Relaxed structures: P42/nmc ZrO2(001) on Immm Rb2PtS2(001)

2 cells of ZrO2(001) on 1 of Rb2PtS2(001), with [100] along [100]; the film is strained by +1.3% and +1.0% in the plane and −0.3% along its normal. The learned potential PET-MAD placed the film on the substrate, for up to three pairs of terminations. DFT then relaxed up to 6 Å on each side of the interface, with the rest of the substrate held and the rest of the film rigid, and the same atoms of each slab alone.

The interface (28 O, 5 Pt, 10 Rb, 10 S and 14 Zr atoms), relaxed in r2SCAN+rVV10:
67
Lattice="3.6415 0 0 0 7.2623 0 0 0 57.6" pbc="T T F"
Rb 1.82 3.635 7.23
Pt 1.814 0.001 8.893
S 3.637 1.522 8.891
S 3.634 5.741 8.891
Rb 1.814 3.631 10.848
Rb 0.001 7.261 11.927
S 1.821 2.104 13.826
Pt 0 3.631 13.826
S 1.821 5.158 13.826
Rb 0 0 15.704
Rb 1.821 3.631 16.844
Pt 1.821 0 18.722
S 0 1.527 18.722
S 0 5.736 18.722
Rb 1.821 3.631 20.6
Rb 0 0 21.74
S 1.821 2.104 23.618
Pt 0 3.631 23.618
S 1.821 5.158 23.618
Rb 3.637 7.26 25.536
Rb 1.805 3.63 26.632
S 3.622 1.509 28.563
S 3.62 5.744 28.573
Pt 1.801 7.257 28.573
Rb 1.794 3.62 30.279
O 2.048 1.985 32.791
O 1.468 5.341 32.777
Zr 0.29 1.871 33.731
Zr 3.24 5.46 33.696
O 3.535 0.036 34.541
O 3.557 3.664 34.639
O 1.699 1.84 35.441
O 1.924 5.486 35.435
Zr 2.108 0.043 36.38
Zr 2.095 3.657 36.388
O 0.264 0.022 37.347
O 0.255 3.658 37.37
O 2.106 1.838 37.964
O 2.095 5.475 37.972
Zr 0.279 1.853 38.97
Zr 0.279 5.484 38.97
O 0.279 0.038 39.999
O 0.279 3.669 39.999
O 2.1 1.853 40.537
O 2.1 5.484 40.537
Zr 2.099 0.038 41.566
Zr 2.099 3.669 41.566
O 0.279 0.038 42.592
O 0.279 3.669 42.592
O 2.099 1.853 43.132
O 2.099 5.484 43.132
Zr 0.279 1.853 44.158
Zr 0.279 5.484 44.158
O 0.28 0.038 45.151
O 0.28 3.67 45.151
O 2.091 1.852 45.778
O 2.091 5.484 45.778
Zr 2.074 0.037 46.769
Zr 2.074 3.669 46.769
O 0.257 0.045 47.719
O 0.257 3.677 47.719
O 2.075 1.862 48.478
O 2.075 5.493 48.478
Zr 0.254 1.858 49.391
Zr 0.254 5.489 49.391
O 0.253 0.044 50.324
O 0.253 3.675 50.324

The strained slab of P42/nmc ZrO2(001) alone (28 O and 14 Zr atoms), relaxed in r2SCAN+rVV10:
42
Lattice="3.6415 0 0 0 7.2623 0 0 0 30.72" pbc="T T F"
O 2.019 1.829 6.609
O 1.432 5.46 6.595
Zr 0.252 1.829 7.523
Zr 3.209 5.46 7.492
O 3.515 0.017 8.4
O 3.515 3.642 8.4
O 1.677 1.829 9.258
O 1.908 5.46 9.253
Zr 2.085 0.022 10.188
Zr 2.084 3.634 10.187
O 0.242 0.018 11.166
O 0.241 3.655 11.166
O 2.091 1.837 11.776
O 2.079 5.469 11.786
Zr 0.264 1.829 12.779
Zr 0.264 5.46 12.779
O 0.264 0.014 13.808
O 0.264 3.645 13.808
O 2.085 1.829 14.345
O 2.085 5.46 14.345
Zr 2.085 0.014 15.375
Zr 2.085 3.645 15.375
O 0.264 0.014 16.4
O 0.264 3.645 16.4
O 2.085 1.829 16.94
O 2.085 5.46 16.94
Zr 0.264 1.829 17.966
Zr 0.264 5.46 17.966
O 0.265 0.014 18.96
O 0.265 3.646 18.96
O 2.077 1.828 19.586
O 2.077 5.46 19.586
Zr 2.059 0.013 20.577
Zr 2.059 3.644 20.577
O 0.242 0.021 21.528
O 0.242 3.652 21.528
O 2.061 1.838 22.287
O 2.061 5.469 22.287
Zr 0.239 1.834 23.2
Zr 0.239 5.465 23.2
O 0.238 0.02 24.133
O 0.238 3.651 24.133
